Relaxed surfaces of WAl4 (Cm)

Miller indices refer to the conventional cell with roughly a = 5.2 Å, b = 17.7 Å, c = 5.2 Å, beta = 99.7°. A slab's termination, or an adsorbate's site, needn't be the most stable one. Unless it was free, the lattice is the bulk crystal's, which may come from another functional.

A (11-1) slab (36 Al and 9 W atoms), relaxed in RPBE with the first 17 atoms held:
45
Lattice="6.801 0 0 1.7144 9.189 0 0 0 26.6644" pbc="T T F"
Al 4.884 4.796 11.323
Al 6.717 0.034 11.388
Al 2.747 6.832 11.927
Al 4.65 2.178 12.194
Al 4.884 8.931 12.258
W 2.729 4.113 12.83
Al 0.662 2.301 12.851
Al 7.2 5.184 12.959
W 5.033 6.507 13.366
Al 7.2 7.877 13.568
W 2.729 8.899 13.913
Al 2.936 1.731 14.171
Al 5.002 4.012 14.365
Al 5.749 1.337 14.711
Al 2.736 6.19 14.769
Al 1.455 3.902 15.276
Al 5.002 8.33 15.341
Al 7.064 2.951 7.648
Al 1.883 4.993 7.811
Al 6.481 0.484 8.305
Al 6.061 7.738 8.33
Al 4.287 3.186 8.75
Al 3.946 6.092 8.904
W 6.317 5.094 9.036
W 1.643 7.228 9.36
Al 3.773 8.79 9.434
W 4.409 0.615 10.01
Al 6.436 2.592 10.239
Al 1.667 4.836 10.547
Al 2.401 2.182 10.734
Al 6.216 7.103 10.938
Al 6.178 5.965 15.771
Al 1.207 1.252 16.113
Al 1.547 8.074 16.197
W 6.113 3.238 16.712
Al 3.993 1.443 16.899
Al 3.754 4.202 17.151
W 1.575 5.63 17.346
Al 3.842 6.882 17.701
W 6.194 7.982 17.758
Al 6.231 1.003 18.194
Al 1.531 2.997 18.195
Al 5.958 5.34 18.369
Al 2.31 0.247 18.632
Al 1.708 7.766 18.975

A (11-1) slab (36 Al and 9 W atoms), relaxed in RPBE with the first 23 atoms held:
45
Lattice="6.801 0 0 1.7144 9.189 0 0 0 26.6644" pbc="T T F"
Al 7.064 2.951 6.398
Al 1.883 4.993 6.561
Al 6.481 0.484 7.055
Al 6.061 7.738 7.08
Al 4.287 3.186 7.5
Al 3.946 6.092 7.654
W 6.317 5.094 7.786
W 1.643 7.228 8.11
Al 3.773 8.79 8.184
W 4.409 0.615 8.76
Al 6.436 2.592 8.989
Al 1.667 4.836 9.297
Al 2.401 2.182 9.484
Al 6.216 7.103 9.688
Al 6.717 0.034 10.138
Al 4.884 4.796 10.073
Al 2.747 6.832 10.677
Al 4.65 2.178 10.944
Al 4.884 8.931 11.008
Al 0.662 2.301 11.601
W 2.729 4.113 11.58
Al 7.2 5.184 11.709
W 5.033 6.507 12.116
Al 7.184 7.898 12.37
W 2.728 8.876 12.626
Al 2.94 1.711 12.912
Al 4.915 4.034 13.192
Al 5.725 1.342 13.458
Al 2.763 6.18 13.568
Al 1.547 3.881 14.055
Al 4.924 8.305 14.154
Al 6.208 5.968 14.513
Al 1.196 1.252 14.837
Al 1.567 8.069 14.96
W 6.131 3.243 15.462
Al 3.993 1.443 15.646
Al 3.779 4.188 15.982
W 1.595 5.612 16.109
Al 3.851 6.867 16.509
W 6.195 7.986 16.506
Al 6.24 0.994 16.931
Al 1.54 2.975 16.953
Al 5.985 5.348 17.125
Al 2.299 0.248 17.37
Al 1.695 7.756 17.736

A (11-1) slab with O added as an adsorbate (36 Al, 1 O and 9 W atoms), relaxed in RPBE with the first 23 atoms held:
46
Lattice="6.801 0 0 1.7144 9.189 0 0 0 26.6644" pbc="T T F"
Al 1.708 7.766 6.44
Al 2.31 0.247 6.782
Al 5.958 5.34 7.046
Al 6.231 1.003 7.221
Al 1.531 2.997 7.22
Al 3.842 6.882 7.713
W 6.194 7.982 7.656
W 1.575 5.63 8.068
Al 3.754 4.202 8.263
Al 3.993 1.443 8.515
W 6.113 3.238 8.703
Al 1.547 8.074 9.217
Al 1.207 1.252 9.301
Al 6.178 5.965 9.643
Al 1.455 3.902 10.138
Al 5.002 8.33 10.073
Al 2.736 6.19 10.646
Al 5.749 1.337 10.704
Al 5.002 4.012 11.049
Al 2.936 1.731 11.244
W 2.729 8.899 11.502
Al 7.2 7.877 11.847
W 5.033 6.507 12.048
Al 7.191 5.156 12.397
Al 0.671 2.279 12.579
W 2.743 4.126 12.585
Al 4.667 2.164 13.22
Al 4.831 8.947 13.195
Al 2.773 6.859 13.52
Al 6.692 0.022 14.088
Al 4.893 4.786 14.098
Al 6.22 7.103 14.472
Al 2.403 2.204 14.67
Al 1.618 4.846 14.836
Al 6.423 2.588 15.237
W 4.401 0.625 15.438
Al 3.756 8.786 15.99
W 1.639 7.229 16.058
W 6.291 5.077 16.405
Al 3.933 6.102 16.532
Al 4.187 3.227 16.637
Al 6.031 7.708 17.083
Al 6.377 0.385 17.249
Al 1.89 4.947 17.542
Al 6.768 3.157 18.004
O 6.947 1.508 18.474

A (11-1) slab with O added as an adsorbate (36 Al, 1 O and 9 W atoms), relaxed in RPBE with the first 23 atoms held:
46
Lattice="6.801 0 0 1.7144 9.189 0 0 0 26.6644" pbc="T T F"
Al 7.064 2.951 6.398
Al 1.883 4.993 6.561
Al 6.481 0.484 7.055
Al 6.061 7.738 7.08
Al 4.287 3.186 7.5
Al 3.946 6.092 7.654
W 6.317 5.094 7.786
W 1.643 7.228 8.11
Al 3.773 8.79 8.184
W 4.409 0.615 8.76
Al 6.436 2.592 8.989
Al 1.667 4.836 9.297
Al 2.401 2.182 9.484
Al 6.216 7.103 9.688
Al 6.717 0.034 10.138
Al 4.884 4.796 10.073
Al 2.747 6.832 10.677
Al 4.65 2.178 10.944
Al 4.884 8.931 11.008
Al 0.662 2.301 11.601
W 2.729 4.113 11.58
Al 7.2 5.184 11.709
W 5.033 6.507 12.116
Al 7.181 7.898 12.345
W 2.719 8.882 12.642
Al 2.942 1.72 12.921
Al 4.93 4.028 13.194
Al 5.709 1.343 13.45
Al 2.772 6.185 13.572
Al 1.564 3.88 14.049
Al 4.934 8.314 14.142
Al 6.197 5.958 14.521
Al 1.178 1.273 14.805
Al 8.277 8.044 14.926
W 6.162 3.206 15.506
Al 3.995 1.46 15.631
Al 3.823 4.194 15.965
W 1.625 5.615 16.086
Al 3.844 6.851 16.471
W 6.133 8.004 16.518
Al 1.627 3.015 16.895
Al 6.17 0.951 17.037
Al 6.017 5.353 17.141
Al 2.494 0.284 17.571
Al 1.562 7.642 17.78
O 0.729 0.062 18.12

A (11-1) slab (36 Al and 9 W atoms), relaxed in RPBE with the first 23 atoms held:
45
Lattice="6.801 0 0 1.7144 9.189 0 0 0 26.6644" pbc="T T F"
Al 1.708 7.766 6.44
Al 2.31 0.247 6.782
Al 5.958 5.34 7.046
Al 6.231 1.003 7.221
Al 1.531 2.997 7.22
Al 3.842 6.882 7.713
W 6.194 7.982 7.656
W 1.575 5.63 8.068
Al 3.754 4.202 8.263
Al 3.993 1.443 8.515
W 6.113 3.238 8.703
Al 1.547 8.074 9.217
Al 1.207 1.252 9.301
Al 6.178 5.965 9.643
Al 1.455 3.902 10.138
Al 5.002 8.33 10.073
Al 2.736 6.19 10.646
Al 5.749 1.337 10.704
Al 5.002 4.012 11.049
Al 2.936 1.731 11.244
W 2.729 8.899 11.502
Al 7.2 7.877 11.847
W 5.033 6.507 12.048
Al 7.186 5.149 12.415
Al 0.689 2.267 12.591
W 2.745 4.129 12.589
Al 4.66 2.167 13.215
Al 4.821 8.95 13.204
Al 2.773 6.863 13.516
Al 6.695 0.021 14.082
Al 4.872 4.795 14.119
Al 6.225 7.107 14.469
Al 2.424 2.23 14.712
Al 1.648 4.868 14.85
Al 6.435 2.598 15.181
W 4.399 0.625 15.424
Al 3.764 8.818 16.026
W 1.642 7.243 16.071
W 6.315 5.101 16.392
Al 3.944 6.104 16.524
Al 4.291 3.198 16.695
Al 6.459 0.494 17.139
Al 6.06 7.739 17.091
Al 1.886 4.989 17.588
Al 7.042 2.957 17.779
